Relaxed structures from a DFT study of the reaction O-H* + Ru(EtCp)(dmpd) → O-Ru(EtCp)* + Hdmpd (first ligand exchange; dmpd = 2,4-dimethylpentadienyl) on hydroxylated monoclinic HfO2(-111), with 2.3 terminal OH and 2.3 bridging OH per nm²

They can include metastable forms and reference structures, such as a clean host or a free molecule. Learned potentials proposed many of the starting structures, and made any amorphous part.

A slab (C7H20Hf36O78Ru), relaxed in r2SCAN+rVV10 with the first 45 atoms held:
142
Lattice="11.8704 0 0 -4.9449 11.0328 0 0 0 30" pbc="T T F"
H 5.751 0.775 6.004
H 0.148 4.439 6
H 6.411 8.122 6.001
O 6.536 0.742 6.556
O 0.933 4.409 6.553
O 7.196 8.091 6.554
H 7.313 2.317 6.789
H 1.708 5.995 6.787
H -3.897 9.674 6.787
O 7.827 3.063 7.194
O 2.221 6.74 7.193
O -3.384 10.418 7.194
O 10.59 0.437 7.717
O 4.985 4.115 7.717
O -0.62 7.793 7.717
O 4.18 0.523 7.891
O -1.425 4.201 7.891
O 4.84 7.878 7.891
O 1.743 1.992 8.309
Hf 9.5 2.307 8.263
O 8.008 5.67 8.308
Hf 3.895 5.984 8.263
O 2.403 9.348 8.307
Hf -1.71 9.662 8.263
Hf 6.26 0.164 8.485
O 8.253 0.694 8.528
Hf 3.756 2.563 8.468
Hf 0.655 3.841 8.484
O 2.648 4.372 8.528
Hf -1.849 6.241 8.467
Hf 6.92 7.519 8.484
O -2.957 8.05 8.527
Hf 4.416 9.918 8.467
Hf 0.508 0.409 8.787
Hf 6.774 4.087 8.787
Hf 1.168 7.764 8.787
O 5.817 2.115 9.188
O 0.213 5.793 9.187
O 6.478 9.47 9.187
O -0.555 2.245 9.378
O 5.71 5.923 9.378
O 0.105 9.6 9.378
O 8.502 3.201 9.729
O 2.897 6.879 9.728
O -2.708 10.556 9.728
O 3.701 2.774 10.432
O -1.906 6.446 10.432
O 4.37 10.137 10.44
O 6.618 0.148 10.793
O 1.008 3.823 10.78
O 7.277 7.519 10.785
O 0.205 0.293 10.945
O 6.469 3.981 10.94
O 0.863 7.656 10.938
Hf 5.495 1.98 11.293
Hf -0.113 5.651 11.29
Hf 6.148 9.331 11.296
Hf -0.27 2.277 11.548
Hf 0.387 9.633 11.539
O 4.218 0.415 11.594
O -1.381 4.089 11.611
Hf 6.004 5.961 11.552
O 4.878 7.769 11.582
O 9.632 1.674 11.703
O 4.027 5.357 11.694
O -1.597 9.039 11.685
Hf -2.7 10.853 11.749
Hf 8.507 3.513 11.768
Hf 2.91 7.17 11.754
Hf 8.364 0.119 11.994
Hf 2.756 3.797 11.979
Hf -2.854 7.46 11.985
O 2.431 9.149 12.349
O 1.77 1.797 12.352
O 8.033 5.487 12.353
O 7.234 1.961 12.499
O 1.627 5.621 12.493
O -3.992 9.303 12.549
O 4.544 2.994 12.843
O -1.054 6.679 12.839
O 5.215 10.292 12.896
O -0.274 2.548 13.577
O 5.998 6.305 13.568
O 0.381 9.917 13.563
O 8.813 3.517 13.93
O 3.178 7.18 13.919
O -2.382 10.895 13.912
O 8.028 0.014 14.075
O 2.432 3.665 14.081
O -3.158 7.365 14.088
Hf 1.473 1.697 14.507
Hf 2.122 9.034 14.484
Hf 7.693 5.431 14.59
O 5.603 1.4 14.743
O -0.005 5.067 14.724
Hf 7.596 1.946 14.793
Hf 4.497 3.206 14.804
Hf 1.974 5.606 14.793
Hf -1.105 6.881 14.799
Hf -3.556 9.307 14.774
Hf 5.149 10.591 14.851
O 0.261 0.108 14.952
Hf -1.267 3.478 15.032
O 6.494 3.776 14.977
O 0.896 7.452 15.011
Hf -0.581 10.841 15.036
Hf 4.982 7.086 15.105
O 6.299 8.796 15.132
O 9.671 1.57 15.442
O 4.047 5.231 15.436
O -1.521 8.934 15.385
O 3.881 9.047 15.489
O 3.268 1.667 15.58
O -2.319 5.348 15.581
O 6.74 6.409 16.035
O 0.422 2.719 16.101
O 1.085 10.075 16.099
H 0.932 3.471 16.498
H 1.606 10.824 16.49
O 7.308 1.37 16.736
O 1.694 5.044 16.739
O -3.666 8.9 16.807
H 8.112 1.364 17.262
H 2.503 4.965 17.25
Ru 6.336 8.085 17.295
H -2.866 8.67 17.282
H 3.458 7.487 17.7
H 4.298 10.027 18.033
C 4.39 7.79 18.158
C 4.824 9.146 18.372
H 5.355 5.86 18.751
C 5.353 6.941 18.784
H -2.75 7.178 18.777
C 6.03 9.121 19.126
C 6.379 7.738 19.387
H 6.6 9.989 19.427
H -2.897 8.728 19.632
C -2.968 7.643 19.741
H 7.457 6.131 20.242
C 7.514 7.222 20.217
H -2.2 7.327 20.447
H 7.364 7.563 21.248

A slab (C7H20Hf36O78Ru), relaxed in r2SCAN+rVV10 with the first 45 atoms held:
142
Lattice="11.8704 0 0 -4.9449 11.0328 0 0 0 30" pbc="T T F"
H 5.751 0.775 6.004
H 0.148 4.439 6
H 6.411 8.122 6.001
O 6.536 0.742 6.556
O 0.933 4.409 6.553
O 7.196 8.091 6.554
H 7.313 2.317 6.789
H 1.708 5.995 6.787
H -3.897 9.674 6.787
O 7.827 3.063 7.194
O 2.221 6.74 7.193
O -3.384 10.418 7.194
O 10.59 0.437 7.717
O 4.985 4.115 7.717
O -0.62 7.793 7.717
O 4.18 0.523 7.891
O -1.425 4.201 7.891
O 4.84 7.878 7.891
O 1.743 1.992 8.309
Hf 9.5 2.307 8.263
O 8.008 5.67 8.308
Hf 3.895 5.984 8.263
O 2.403 9.348 8.307
Hf -1.71 9.662 8.263
Hf 6.26 0.164 8.485
O 8.253 0.694 8.528
Hf 3.756 2.563 8.468
Hf 0.655 3.841 8.484
O 2.648 4.372 8.528
Hf -1.849 6.241 8.467
Hf 6.92 7.519 8.484
O -2.957 8.05 8.527
Hf 4.416 9.918 8.467
Hf 0.508 0.409 8.787
Hf 6.774 4.087 8.787
Hf 1.168 7.764 8.787
O 5.817 2.116 9.188
O 0.213 5.793 9.187
O 6.478 9.47 9.187
O -0.556 2.245 9.378
O 5.71 5.923 9.378
O 0.104 9.6 9.378
O 8.502 3.201 9.728
O 2.897 6.879 9.728
O -2.708 10.556 9.728
O 3.701 2.773 10.431
O -1.906 6.446 10.432
O 4.371 10.139 10.44
O 6.618 0.149 10.792
O 1.008 3.823 10.78
O 7.278 7.519 10.786
O 0.205 0.293 10.945
O 6.469 3.981 10.941
O 0.863 7.656 10.938
Hf 5.496 1.979 11.292
Hf -0.113 5.651 11.289
Hf 6.149 9.332 11.296
Hf -0.27 2.277 11.547
Hf 0.387 9.634 11.539
O 4.218 0.415 11.592
O -1.381 4.089 11.61
Hf 6.003 5.962 11.554
O 4.877 7.769 11.576
O 9.632 1.674 11.704
O 4.028 5.358 11.697
O -1.597 9.038 11.685
Hf -2.7 10.852 11.748
Hf 8.507 3.512 11.769
Hf 2.911 7.171 11.754
Hf 8.364 0.118 11.995
Hf 2.756 3.796 11.978
Hf -2.854 7.46 11.986
O 1.769 1.795 12.35
O 2.431 9.151 12.348
O 8.033 5.486 12.355
O 7.234 1.96 12.5
O 1.627 5.621 12.493
O -3.992 9.303 12.55
O 4.543 2.99 12.842
O -1.054 6.677 12.838
O 5.215 10.29 12.897
O -0.275 2.548 13.576
O 6.006 6.323 13.568
O 0.383 9.919 13.563
O 8.813 3.516 13.93
O 3.179 7.187 13.915
O -2.38 10.895 13.911
O 8.03 0.013 14.078
O 2.428 3.661 14.076
O -3.158 7.367 14.09
Hf 1.473 1.698 14.505
Hf 2.123 9.032 14.484
Hf 7.693 5.434 14.591
O 5.605 1.401 14.745
O -0.004 5.067 14.726
Hf 7.597 1.947 14.795
Hf 4.496 3.204 14.801
Hf 1.977 5.607 14.784
Hf -1.103 6.879 14.798
Hf -3.553 9.31 14.773
O 0.26 0.109 14.946
Hf 5.149 10.593 14.852
Hf -1.266 3.478 15.032
O 6.494 3.78 14.979
O 0.897 7.451 15.01
Hf -0.579 10.842 15.037
Hf 4.987 7.092 15.112
O 6.302 8.802 15.145
O 9.672 1.57 15.442
O 4.049 5.232 15.399
O -1.517 8.933 15.381
O 3.882 9.04 15.491
O 3.268 1.666 15.579
O -2.319 5.348 15.579
O 6.74 6.412 16.041
O 0.422 2.718 16.099
O 1.087 10.076 16.1
H 0.936 3.471 16.493
H 1.605 10.828 16.489
O 7.31 1.373 16.739
O 1.716 5.028 16.728
O -3.647 8.92 16.813
H 2.536 4.92 17.217
H 8.116 1.356 17.263
Ru 6.354 8.122 17.304
H -2.844 8.645 17.257
H 5.396 4.718 17.392
H 3.985 9.666 17.875
H 3.681 7.003 17.955
C 4.543 7.55 18.314
C 4.689 8.979 18.32
C 5.224 4.545 18.454
H 5.542 3.53 18.696
H 4.152 4.615 18.659
C 5.686 6.995 18.995
C 5.895 9.325 19.001
H 7.076 5.413 19.124
H 6.266 10.322 19.183
C 6.003 5.56 19.278
C 6.507 8.088 19.409
H 7.455 7.981 19.917
H 5.822 5.387 20.346

A slab (C7H20Hf36O78Ru), relaxed in r2SCAN+rVV10 with the first 45 atoms held:
142
Lattice="11.8704 0 0 -4.9449 11.0328 0 0 0 30" pbc="T T F"
H 5.751 0.775 6.004
H 0.148 4.439 6
H 6.411 8.122 6.001
O 6.536 0.742 6.556
O 0.933 4.409 6.553
O 7.196 8.091 6.554
H 7.313 2.317 6.789
H 1.708 5.995 6.787
H -3.897 9.674 6.787
O 7.827 3.063 7.194
O 2.221 6.74 7.193
O -3.384 10.418 7.194
O 10.59 0.437 7.717
O 4.985 4.115 7.717
O -0.62 7.793 7.717
O 4.18 0.523 7.891
O -1.425 4.201 7.891
O 4.84 7.878 7.891
O 1.743 1.992 8.309
Hf 9.5 2.307 8.263
O 8.008 5.67 8.308
Hf 3.895 5.984 8.263
O 2.403 9.348 8.307
Hf -1.71 9.662 8.263
Hf 6.26 0.164 8.485
O 8.253 0.694 8.528
Hf 3.756 2.563 8.468
Hf 0.655 3.841 8.484
O 2.648 4.372 8.528
Hf -1.849 6.241 8.467
Hf 6.92 7.519 8.484
O -2.957 8.05 8.527
Hf 4.416 9.918 8.467
Hf 0.508 0.409 8.787
Hf 6.774 4.087 8.787
Hf 1.168 7.764 8.787
O 5.817 2.116 9.188
O 0.213 5.793 9.187
O 6.478 9.47 9.187
O -0.556 2.245 9.378
O 5.71 5.923 9.378
O 0.104 9.6 9.378
O 8.502 3.201 9.728
O 2.897 6.879 9.728
O -2.708 10.556 9.728
O 3.7 2.767 10.435
O -1.905 6.449 10.435
O 4.358 10.12 10.435
O 6.615 0.147 10.787
O 1.007 3.828 10.786
O 7.273 7.504 10.791
O 0.205 0.299 10.939
O 6.471 3.976 10.939
O 0.866 7.655 10.939
Hf 5.492 1.976 11.297
Hf -0.116 5.657 11.297
Hf 6.15 9.334 11.302
Hf -0.268 2.277 11.542
Hf 5.998 5.954 11.548
Hf 0.394 9.633 11.549
O 4.226 0.413 11.614
O -1.384 4.093 11.612
O 4.886 7.766 11.623
O 9.625 1.682 11.677
Hf 8.51 3.492 11.75
O 4.019 5.359 11.673
O -1.581 9.037 11.682
Hf 2.906 7.173 11.751
Hf -2.696 10.85 11.751
Hf 8.362 0.117 11.992
Hf 2.756 3.798 11.983
Hf -2.849 7.475 11.99
O 1.773 1.796 12.348
O 8.038 5.47 12.355
O 2.431 9.148 12.36
O 7.235 1.947 12.509
O 1.63 5.63 12.506
O -3.966 9.308 12.504
O 4.55 3.004 12.849
O 5.203 10.363 12.848
O -1.058 6.682 12.853
O -0.27 2.558 13.566
O 5.978 6.186 13.58
O 0.391 9.904 13.58
O 8.799 3.52 13.919
O 3.199 7.199 13.922
O -2.397 10.894 13.921
O 2.426 3.661 14.08
O -3.192 7.331 14.09
O 3.091 11.01 14.096
Hf 1.476 1.687 14.495
Hf 7.735 5.35 14.505
Hf 2.129 9.034 14.515
O 6.245 8.73 14.68
O 5.595 1.39 14.756
Hf 7.59 1.922 14.812
Hf 4.495 3.211 14.813
O -0.008 5.072 14.752
Hf 1.984 5.604 14.804
Hf -1.118 6.894 14.818
Hf -3.62 9.284 14.802
Hf 5.159 10.552 14.821
O 0.235 0.11 14.924
Hf -1.262 3.476 15.021
O 6.509 3.765 15.012
Hf 5.004 7.146 15.033
O 0.904 7.449 15.008
Hf -0.603 10.818 15.044
O 9.67 1.574 15.409
O 4.053 5.242 15.413
O -1.54 8.916 15.361
O 3.258 1.671 15.584
O -2.346 5.335 15.57
O 3.919 9.005 15.584
O 0.41 2.713 16.1
O 6.676 6.369 16.101
O 1.08 10.062 16.108
H 0.929 3.472 16.487
H 7.193 7.085 16.531
H 1.593 10.812 16.508
O 7.315 1.335 16.745
O 1.7 4.989 16.733
O -3.903 8.741 16.723
H 8.101 1.321 17.298
H 2.501 4.939 17.262
H 10.888 1.244 17.429
Ru 7.087 9.748 18.022
H 1.738 1.601 18.095
H 4.258 10.236 18.079
C 11.001 0.551 18.249
C 5.176 10.504 18.585
C 0.251 0.52 19.145
C 1.41 1.459 19.128
H 0.263 3.302 19.156
H 2.244 1.007 19.673
C 1.051 2.818 19.735
H 1.918 3.481 19.734
C 5.751 9.803 19.689
C 6.969 10.455 20.037
H 5.354 8.91 20.148
H 0.703 2.713 20.764
H -4.202 10.126 20.792

A slab (C7H20Hf36O78Ru), relaxed in r2SCAN+rVV10 with the first 45 atoms held:
142
Lattice="11.8704 0 0 -4.9449 11.0328 0 0 0 30" pbc="T T F"
H 5.751 0.775 6.004
H 0.148 4.439 6
H 6.411 8.122 6.001
O 6.536 0.742 6.556
O 0.933 4.409 6.553
O 7.196 8.091 6.554
H 7.313 2.317 6.789
H 1.708 5.995 6.787
H -3.897 9.674 6.787
O 7.827 3.063 7.194
O 2.221 6.74 7.193
O -3.384 10.418 7.194
O 10.59 0.437 7.717
O 4.985 4.115 7.717
O -0.62 7.793 7.717
O 4.18 0.523 7.891
O -1.425 4.201 7.891
O 4.84 7.878 7.891
O 1.743 1.992 8.309
Hf 9.5 2.307 8.263
O 8.008 5.67 8.308
Hf 3.895 5.984 8.263
O 2.403 9.348 8.307
Hf -1.71 9.662 8.263
Hf 6.26 0.164 8.485
O 8.253 0.694 8.528
Hf 3.756 2.563 8.468
Hf 0.655 3.841 8.484
O 2.648 4.372 8.528
Hf -1.849 6.241 8.467
Hf 6.92 7.519 8.484
O -2.957 8.05 8.527
Hf 4.416 9.918 8.467
Hf 0.508 0.409 8.787
Hf 6.774 4.087 8.787
Hf 1.168 7.764 8.787
O 5.817 2.116 9.188
O 0.213 5.793 9.187
O 6.478 9.47 9.187
O -0.556 2.245 9.378
O 5.71 5.923 9.378
O 0.104 9.6 9.378
O 8.502 3.201 9.728
O 2.897 6.879 9.728
O -2.708 10.556 9.728
O 3.697 2.759 10.436
O -1.908 6.439 10.433
O 4.355 10.121 10.441
O 6.617 0.149 10.791
O 1.006 3.82 10.786
O 7.267 7.499 10.788
O 0.208 0.304 10.934
O 6.47 3.972 10.939
O 0.867 7.653 10.939
Hf 5.494 1.974 11.299
Hf -0.114 5.652 11.297
Hf 6.141 9.341 11.316
Hf -0.268 2.27 11.548
Hf 5.997 5.951 11.545
Hf 0.397 9.634 11.544
O 4.226 0.415 11.628
O -1.375 4.088 11.641
O 4.885 7.767 11.637
O 9.621 1.687 11.663
Hf 8.51 3.493 11.748
O 4.017 5.355 11.664
Hf 2.907 7.168 11.75
O -1.58 9.039 11.678
Hf -2.699 10.853 11.746
Hf 8.376 0.115 12.007
Hf 2.756 3.79 11.983
Hf -2.851 7.475 11.976
O 8.037 5.472 12.347
O 1.771 1.794 12.364
O 2.432 9.145 12.361
O 7.24 1.946 12.513
O 1.633 5.621 12.502
O -3.963 9.311 12.475
O 4.551 3.015 12.847
O -1.057 6.686 12.84
O 5.227 10.402 12.871
O -0.289 2.474 13.589
O 5.975 6.163 13.58
O 0.386 9.898 13.573
O 8.785 3.533 13.912
O 3.19 7.19 13.913
O -2.447 10.897 13.94
O 2.414 3.641 14.089
O -3.197 7.309 14.081
O 3.073 10.999 14.115
Hf 1.474 1.69 14.532
Hf 7.734 5.352 14.502
Hf 2.112 9.02 14.506
O 6.222 8.732 14.637
O 5.581 1.383 14.72
O -0.008 5.05 14.71
Hf 7.575 1.933 14.803
Hf 4.492 3.212 14.812
Hf 1.985 5.596 14.799
Hf -1.112 6.873 14.803
Hf -3.596 9.251 14.792
Hf 5.106 10.552 14.889
Hf -1.271 3.466 15.015
O 6.501 3.773 15.023
Hf 5.006 7.156 15.013
O 0.901 7.432 15.01
Hf -0.609 10.816 15.03
O 0.247 0.075 15.184
O -1.516 8.89 15.31
O 9.625 1.595 15.393
O 4.046 5.237 15.406
O 3.262 1.671 15.589
O -2.342 5.325 15.574
O 3.89 8.978 15.582
O 0.4 2.731 16.107
O 6.691 6.426 16.104
O 1.057 10.065 16.105
H 0.913 3.494 16.494
H 7.203 7.153 16.521
H 1.557 10.823 16.503
O 7.237 1.385 16.739
O 1.68 5.007 16.729
O -3.874 8.95 16.7
H 2.473 4.958 17.269
Ru 6.815 10.397 17.289
H 7.963 1.448 17.364
H 3.921 10.616 17.555
H 10.335 1.855 17.849
C 4.861 10.723 18.079
C 10.546 0.893 18.283
H 5.193 8.626 18.822
C 5.528 9.652 18.781
H 8.001 7.762 18.893
C -0.173 0.557 19.039
H 0.624 1.238 19.302
C 6.705 10.181 19.386
C 7.769 7.953 19.942
H -3.166 9.895 20.003
H 6.814 7.479 20.178
C -4.148 9.453 20.202
H -3.338 7.48 20.559
H 7.514 9.647 21.263
